Relaxed structures from a DFT study of C on Si's site next to P on Si's site in Si3N4 (P63/m)

They can include metastable forms, forms that only their symmetry keeps from distorting, and reference structures, such as a clean host or a free molecule. Many lattices were held, and may come from another functional. Learned potentials proposed many of the starting structures, and made any amorphous part.

A supercell with the defect (1 C, 96 N, 1 P and 70 Si atoms, charge -3), relaxed in r2SCAN:
168
Lattice="0 -13.173 0 11.4082 -6.5865 0 -3.8027 6.5865 11.6245" pbc="T T T"
P 11.292 -9.513 0.117
N 1.239 -2.321 0.484
N 8.723 -11.528 0.627
N 8.64 -15.382 0.71
Si 5.418 -14.674 0.723
Si 10.022 -14.33 0.736
N 5.229 -12.945 0.721
N 1.369 -11.211 0.722
Si -0.201 -10.492 0.731
Si 7.334 -10.537 0.703
N 0.008 -8.777 0.731
N 4.8 -8.746 0.74
Si 1.586 -8.059 0.744
Si 6.215 -7.749 0.737
N 8.983 -6.363 0.747
N 5.183 -4.611 0.719
Si 3.58 -3.887 0.72
N 3.856 -2.186 0.719
Si 2.415 -1.199 0.678
N 7.582 -8.809 0.75
Si 9.145 -8.075 0.808
N 1.389 -6.341 0.753
C 10.516 -9.887 1.691
Si 9.734 -11.563 2.115
N 10.391 -17.579 2.184
Si 7.827 -15.845 2.17
N 6.267 -15.108 2.173
N 2.39 -13.406 2.152
N 9.955 -13.375 2.162
Si 5.166 -12.009 2.185
Si 2.198 -11.701 2.172
N 3.778 -10.976 2.185
N 6.532 -10.951 2.191
Si 3.996 -9.26 2.188
N 2.425 -8.53 2.188
N 10.088 -8.515 2.206
N 6.198 -6.788 2.183
Si 8.985 -5.422 2.201
Si 1.353 -5.327 2.2
Si 6.001 -5.059 2.179
N 2.828 -4.431 2.174
N 7.601 -4.388 2.184
N -0.063 -4.392 2.309
N 8.635 -15.364 3.618
Si 5.408 -14.681 3.627
Si 10.018 -14.306 3.608
N 5.23 -12.953 3.637
N 1.376 -11.21 3.631
N 8.915 -11.241 3.647
Si -0.201 -10.492 3.636
Si 7.374 -10.489 3.643
N -0.001 -8.774 3.629
N 4.818 -8.748 3.631
Si 1.579 -8.068 3.631
Si 6.237 -7.742 3.634
N 1.386 -6.35 3.627
N 9.02 -6.393 3.637
N 5.174 -4.606 3.632
Si 3.57 -3.872 3.627
N 3.844 -2.176 3.617
Si 2.382 -1.2 3.632
N 7.613 -8.776 3.66
Si 9.249 -8.131 3.654
N 1.147 -2.236 3.782
Si 5.174 -12.016 5.096
Si 2.223 -11.66 5.084
N 3.804 -10.957 5.088
N 6.562 -10.979 5.103
Si 4.008 -9.246 5.08
N 2.426 -8.534 5.08
N -1.411 -6.796 5.074
N 6.192 -6.791 5.085
Si 1.366 -5.412 5.086
Si 8.991 -5.442 5.09
Si -1.595 -5.067 5.069
Si 6.011 -5.062 5.075
N -0.014 -4.394 5.149
N 2.806 -4.444 5.087
N 7.609 -4.4 5.074
Si 0.258 -2.666 5.061
Si 7.822 -2.677 5.069
N -1.371 -1.987 5.12
N 6.239 -1.969 5.082
N 2.466 -0.178 5.096
N -1.01 2.165 5.087
N 8.622 -15.357 6.493
N 5.23 -12.978 6.547
N 1.386 -11.202 6.541
N 8.972 -11.209 6.539
Si -0.204 -10.504 6.542
Si 7.396 -10.504 6.544
N 0.002 -8.788 6.533
N 4.82 -8.761 6.534
Si 1.586 -8.098 6.539
Si -1.393 -7.744 6.534
Si 6.227 -7.745 6.532
N 1.417 -6.377 6.541
N 9.01 -6.386 6.546
N 5.179 -4.622 6.533
Si 3.591 -3.917 6.527
N 3.803 -2.203 6.535
Si 5.399 -1.538 6.547
Si 2.413 -1.161 6.52
N 7.604 -8.786 6.554
Si 9.205 -8.113 6.55
N 1.005 -2.154 6.59
Si 5.198 -12.047 8.008
N 3.813 -10.999 7.996
N 6.586 -11.007 8
Si 4.013 -9.279 7.981
N 2.439 -8.557 7.986
N -1.344 -6.771 7.962
N 6.194 -6.804 7.984
Si 1.369 -5.422 7.987
Si -1.578 -5.074 7.981
Si 6.021 -5.071 7.979
N 0.001 -4.367 8.022
N 2.776 -4.401 7.979
N 7.601 -4.401 7.982
Si 0.212 -2.651 8.014
Si 7.86 -2.664 8.011
N -1.38 -1.95 8.022
N 6.231 -2.002 7.993
N 2.421 -0.214 7.999
Si -2.429 1.163 7.997
Si 2.213 1.505 7.996
N -0.997 2.137 7.984
N -2.712 4.397 9.313
Si 7.407 -10.518 9.447
N 0.027 -8.779 9.444
N 4.83 -8.791 9.425
N 7.615 -8.804 9.438
Si 1.596 -8.102 9.443
Si -1.424 -7.777 9.423
Si 6.233 -7.778 9.42
N 1.424 -6.374 9.438
N 5.142 -4.662 9.419
N -2.426 -4.628 9.438
Si 3.576 -3.907 9.433
N 1.375 1.967 9.443
Si -0.228 2.691 9.445
N 1.024 -2.151 9.469
N 3.844 -2.199 9.467
Si 5.477 -1.565 9.486
Si -2.22 -1.499 9.463
Si 2.452 -1.162 9.451
N -2.44 0.225 9.464
N 5.257 0.175 9.473
Si 5.19 -12.024 10.908
N 3.806 -10.988 10.884
N 6.59 -11 10.905
Si 4.023 -9.271 10.886
N 2.461 -8.534 10.89
N 6.218 -6.86 10.863
N -1.354 -6.778 10.871
Si 1.346 -5.421 10.884
Si 5.902 -5.176 10.881
Si -1.594 -5.089 10.893
N -0.023 -4.368 10.906
N 2.7 -4.348 10.857
Si 0.201 -2.657 10.909
N -1.378 -1.932 10.914
N 2.41 -0.211 10.908
Si -2.445 1.188 10.92
Si 2.206 1.516 10.897
N -1 2.132 10.891
N 7.501 -4.428 11.002
N 6.23 -2.013 11.018
